Relaxed point defects in In6SnBr8 (R-3)

Each is one defect in a periodic cell, named by the atoms that it adds and removes. Nearby atoms may have rearranged, and its site needn't be the most stable one. Unless it was free, the lattice is the bulk crystal's, which may come from another functional.

Co in place of one Sn atom (Br32CoIn24Sn3, charge +1, atomic moments summing to 2.1 μB), loosely relaxed in r2SCAN+rVV10:
60
Lattice="0 11.3783 6.2077 9.8539 -5.6892 6.2077 9.8539 5.6892 -6.2077" pbc="T T T"
Br 11.01 2.141 -1.661
Br 6.206 6.492 -1.695
Br 12.494 8.495 -1.676
In 8.111 3.44 -1.591
In 12.637 5.239 -1.557
In 8.77 8.309 -1.625
Br 9.849 5.712 -0.588
Sn 9.853 0.001 0
Sn 4.928 8.533 0.001
Br 4.906 2.851 0.498
Br 9.918 11.436 0.515
Br 14.804 2.816 0.552
In 15.897 0.079 1.414
In 2.001 3.187 1.406
In 7.063 11.79 1.413
In 11.678 13.807 1.42
Br 2.108 0.11 1.525
In 6.025 0.212 1.45
Br 18.517 1.778 1.459
In 12.025 3.229 1.483
In 6.669 5.087 1.456
In 16.604 5.078 1.463
In 10.859 8.75 1.456
Br 8.859 15.18 1.472
Br 8.538 2.087 1.639
Br 13.659 6.464 1.578
Br 7.386 8.645 1.62
Br 13.569 10.505 1.618
Br 12.248 0.099 1.69
Br 3.801 6.384 1.664
Br 15.907 4.995 4.545
Br 7.456 11.28 4.519
Br 6.139 0.877 4.59
Br 12.325 2.733 4.59
Br 6.049 4.917 4.63
Br 11.168 9.291 4.57
Br 10.846 -3.799 4.736
In 3.102 6.301 4.745
In 7.68 8.151 4.727
Br 1.188 9.604 4.75
Br 17.597 11.271 4.683
In 8.028 -2.424 4.787
In 12.645 -0.412 4.795
In 8.849 2.63 4.752
In 13.039 6.29 4.753
In 17.705 8.193 4.803
In 13.68 11.166 4.758
In 3.808 11.302 4.795
Br 9.79 -0.056 5.693
Br 14.8 8.528 5.71
Br 4.9 8.564 5.654
Co 9.852 -5.687 6.208
Sn 4.928 2.846 6.208
Br 9.861 5.667 6.796
In 10.939 3.07 7.834
In 7.073 6.141 7.764
In 11.597 7.941 7.799
Br 7.215 2.885 7.884
Br 13.504 4.887 7.903
Br 8.699 9.24 7.869

Co in place of one Sn atom (Br32CoIn24Sn3, charge +3, atomic moments summing to 2.1 μB), relaxed in r2SCAN+rVV10:
60
Lattice="0 11.3783 6.2077 9.8539 -5.6892 6.2077 9.8539 5.6892 -6.2077" pbc="T T T"
Br 6.246 6.515 -1.689
Br 12.483 8.459 -1.657
Br 10.845 1.896 -1.564
In 7.942 3.564 -1.619
In 12.649 5.268 -1.598
In 8.797 8.292 -1.613
Br 9.857 5.661 -0.629
Co -0.001 0.002 0.001
Sn 9.853 0 0.001
Sn 4.928 8.534 0.001
Br 9.884 11.465 0.448
Br 14.816 2.805 0.548
Br 4.949 2.804 0.586
In 15.944 0.1 1.433
Br 18.526 1.822 1.434
In 2.001 3.202 1.43
In 10.81 8.816 1.414
In 7.039 11.798 1.414
In 11.639 13.831 1.411
Br 2.114 0.132 1.522
In 5.846 0.122 1.509
Br 12.054 0.096 1.478
Br 8.704 1.853 1.533
In 12.062 3.411 1.478
In 6.649 5.092 1.507
In 16.622 5.069 1.495
Br 13.67 6.441 1.536
Br 8.877 15.191 1.53
Br 3.794 6.34 1.585
Br 13.531 10.501 1.607
Br 7.343 8.675 1.696
Br 12.366 2.704 4.514
Br 6.178 0.881 4.602
Br 15.915 5.039 4.623
Br 10.827 -3.809 4.679
Br 6.038 4.941 4.671
In 3.085 6.311 4.714
In 13.059 6.284 4.699
In 7.643 7.968 4.732
Br 11.002 9.525 4.676
Br 17.59 11.249 4.687
Br 7.652 11.283 4.731
In 13.861 11.257 4.701
In 8.067 -2.449 4.798
In 12.668 -0.419 4.794
In 8.9 2.566 4.793
In 17.705 8.18 4.779
Br 1.178 9.56 4.775
In 3.76 11.282 4.775
Br 14.757 8.573 5.623
Br 4.888 8.577 5.66
Br 9.824 -0.084 5.76
Sn 4.927 2.846 6.208
Br 9.853 5.717 6.836
In 10.913 3.086 7.823
In 7.063 6.113 7.805
In 11.766 7.815 7.827
Br 8.861 9.483 7.773
Br 7.225 2.922 7.865
Br 13.463 4.863 7.897

Co in place of one Sn atom (Br32CoIn24Sn3, charge -1, atomic moments summing to 2 μB), relaxed in r2SCAN+rVV10:
60
Lattice="0 11.3783 6.2077 9.8539 -5.6892 6.2077 9.8539 5.6892 -6.2077" pbc="T T T"
Br 11.009 2.135 -1.678
Br 6.197 6.465 -1.679
Br 12.358 8.472 -1.682
In 8.105 3.45 -1.57
In 12.689 5.298 -1.584
In 8.772 8.313 -1.594
Br 9.864 5.684 -0.558
Co 0.001 -0.001 0
Sn 9.854 0.002 0.001
Sn 4.926 8.535 0
Br 14.797 2.806 0.489
Br 9.872 11.412 0.484
Br 4.888 2.854 0.557
In 16.061 0.066 1.356
In 5.983 0.184 1.397
In 1.875 3.114 1.381
In 16.567 5.077 1.37
In 10.897 8.759 1.429
In 7.029 11.813 1.377
In 11.609 13.888 1.371
Br 2.174 0.079 1.55
Br 18.538 1.836 1.544
In 11.982 3.225 1.451
In 6.669 5.078 1.474
Br 8.831 15.135 1.544
Br 8.559 2.084 1.635
Br 13.624 6.36 1.62
Br 7.377 8.635 1.63
Br 12.273 0.064 1.68
Br 3.775 6.412 1.684
Br 13.501 10.59 1.675
Br 6.206 0.789 4.534
Br 15.93 4.969 4.525
Br 7.434 11.317 4.528
Br 12.328 2.746 4.578
Br 6.084 5.02 4.589
Br 11.147 9.299 4.573
Br 10.878 -3.758 4.664
In 13.038 6.305 4.734
Br 1.172 9.54 4.664
Br 17.537 11.299 4.659
In 8.1 -2.51 4.838
In 12.678 -0.431 4.833
In 8.808 2.62 4.779
In 3.14 6.303 4.838
In 7.727 8.157 4.757
In 17.834 8.265 4.827
In 13.724 11.197 4.811
In 3.649 11.311 4.851
Br 14.821 8.528 5.65
Br 9.835 -0.032 5.725
Br 4.912 8.573 5.721
Sn 4.926 2.845 6.208
Br 9.84 5.697 6.766
In 10.934 3.067 7.799
In 7.016 6.082 7.794
In 11.601 7.929 7.779
Br 7.347 2.908 7.89
Br 13.509 4.916 7.887
Br 8.698 9.245 7.887

Co in place of one Sn atom (Br32CoIn24Sn3, atomic moments summing to 2.9 μB), relaxed in r2SCAN+rVV10:
60
Lattice="0 11.3783 6.2077 9.8539 -5.6892 6.2077 9.8539 5.6892 -6.2077" pbc="T T T"
Br 11.005 2.132 -1.689
Br 6.199 6.476 -1.695
Br 12.364 8.463 -1.696
In 8.118 3.439 -1.569
In 12.675 5.306 -1.565
In 8.779 8.32 -1.56
Br 9.853 5.689 -0.555
Co -0.001 0.002 0.001
Sn 9.854 0.001 -0.001
Sn 4.927 8.534 0.001
Br 4.875 2.845 0.526
Br 14.811 2.806 0.54
Br 9.88 11.428 0.524
In 15.944 0.075 1.403
In 5.997 0.193 1.42
In 1.949 3.219 1.403
In 16.545 5.114 1.43
In 7.024 11.771 1.425
In 11.685 13.776 1.404
Br 2.13 0.098 1.51
Br 18.543 1.796 1.501
In 11.986 3.238 1.459
In 6.672 5.074 1.457
In 10.915 8.767 1.461
Br 8.879 15.164 1.5
Br 8.541 2.091 1.61
Br 13.622 6.36 1.62
Br 7.393 8.618 1.614
Br 12.274 0.076 1.677
Br 3.776 6.398 1.669
Br 13.508 10.593 1.676
Br 6.199 0.786 4.532
Br 15.931 4.981 4.54
Br 7.433 11.303 4.531
Br 12.314 2.761 4.594
Br 6.084 5.019 4.589
Br 11.167 9.288 4.598
Br 10.827 -3.782 4.709
In 8.792 2.613 4.748
In 7.72 8.142 4.75
Br 1.163 9.586 4.707
Br 17.576 11.284 4.698
In 8.021 -2.394 4.804
In 12.683 -0.393 4.782
In 3.162 6.266 4.779
In 13.036 6.304 4.752
In 17.759 8.163 4.806
In 13.711 11.187 4.788
In 3.761 11.307 4.807
Br 9.826 -0.048 5.684
Br 14.831 8.534 5.684
Br 4.895 8.575 5.668
Sn 4.927 2.845 6.208
Br 9.856 5.691 6.763
In 10.929 3.06 7.77
In 7.034 6.073 7.773
In 11.59 7.942 7.777
Br 7.344 2.917 7.905
Br 13.509 4.903 7.904
Br 8.703 9.248 7.897

Co in place of one Sn atom (Br32CoIn24Sn3, charge +2, atomic moments summing to 2.9 μB), relaxed in r2SCAN+rVV10:
60
Lattice="0 11.3783 6.2077 9.8539 -5.6892 6.2077 9.8539 5.6892 -6.2077" pbc="T T T"
Br 11.294 2.376 -2.311
Br 6.26 6.497 -1.715
Br 12.455 8.492 -1.699
In 12.777 5.233 -1.474
In 8.85 8.259 -1.54
In 7.944 3.598 -1.411
Br 9.886 5.653 -0.484
Co 19.57 0.088 -0.067
Sn 4.987 8.542 0.04
Br 4.787 2.77 0.456
Br 14.823 2.887 0.457
Br 10.259 11.85 0.693
In 11.259 14.229 1.313
In 5.998 0.14 1.441
In 15.833 0.197 1.381
Br 18.472 1.907 1.389
In 1.862 3.347 1.388
In 11.078 8.623 1.36
Br 12.27 0.079 1.532
In 11.992 3.226 1.485
In 6.523 5.048 1.544
In 16.625 5.077 1.51
In 6.973 11.763 1.492
Br 8.708 15.235 1.505
Br 1.919 -0.041 1.613
Br 8.523 2.042 1.563
Br 3.719 6.327 1.569
Br 7.513 8.672 1.557
Br 13.628 10.327 1.646
Br 13.521 6.354 1.675
Br 6.362 0.589 4.495
Br 12.399 2.77 4.51
Br 11.039 9.2 4.526
Br 6.104 4.981 4.632
Br 15.95 4.97 4.584
Br 7.338 11.182 4.573
In 13.78 11.227 4.635
Br 10.953 -3.884 4.707
In 8.059 -2.374 4.668
In 12.8 -0.395 4.661
In 8.836 2.48 4.705
Br 17.508 11.292 4.659
In 3.082 6.026 4.823
In 13.031 6.249 4.775
In 8.085 8.119 4.777
In 17.586 8.088 4.771
Br 1.071 9.467 4.886
In 3.704 11.3 5.027
Br 9.933 -0.136 5.728
Br 14.751 8.581 5.702
Sn 9.872 11.507 6.034
Sn 5.036 2.714 6.178
Br 9.905 5.794 6.685
Br 3.96 8.288 7.035
In 10.962 3.124 7.594
In 7.06 6.027 7.705
In 11.781 8.011 7.69
Br 8.894 9.518 7.688
Br 7.445 2.956 7.893
Br 13.624 4.933 7.997
